Relaxed crystal structures

Ba3Tc2O7 (I4/mmm), relaxed in r2SCAN:
{"group": "I4/mmm", "cell": {"a": 4.03, "c": 21.485}, "sites": [["Ba", "2a", 0, 0, 0], ["Ba", "4e", 0, 0, 0.1844], ["Tc", "4e", 0, 0, 0.4046], ["O", "2b", 0, 0, 0.5], ["O", "4e", 0, 0, 0.3106], ["O", "8g", 0, 0.5, 0.0954]]}
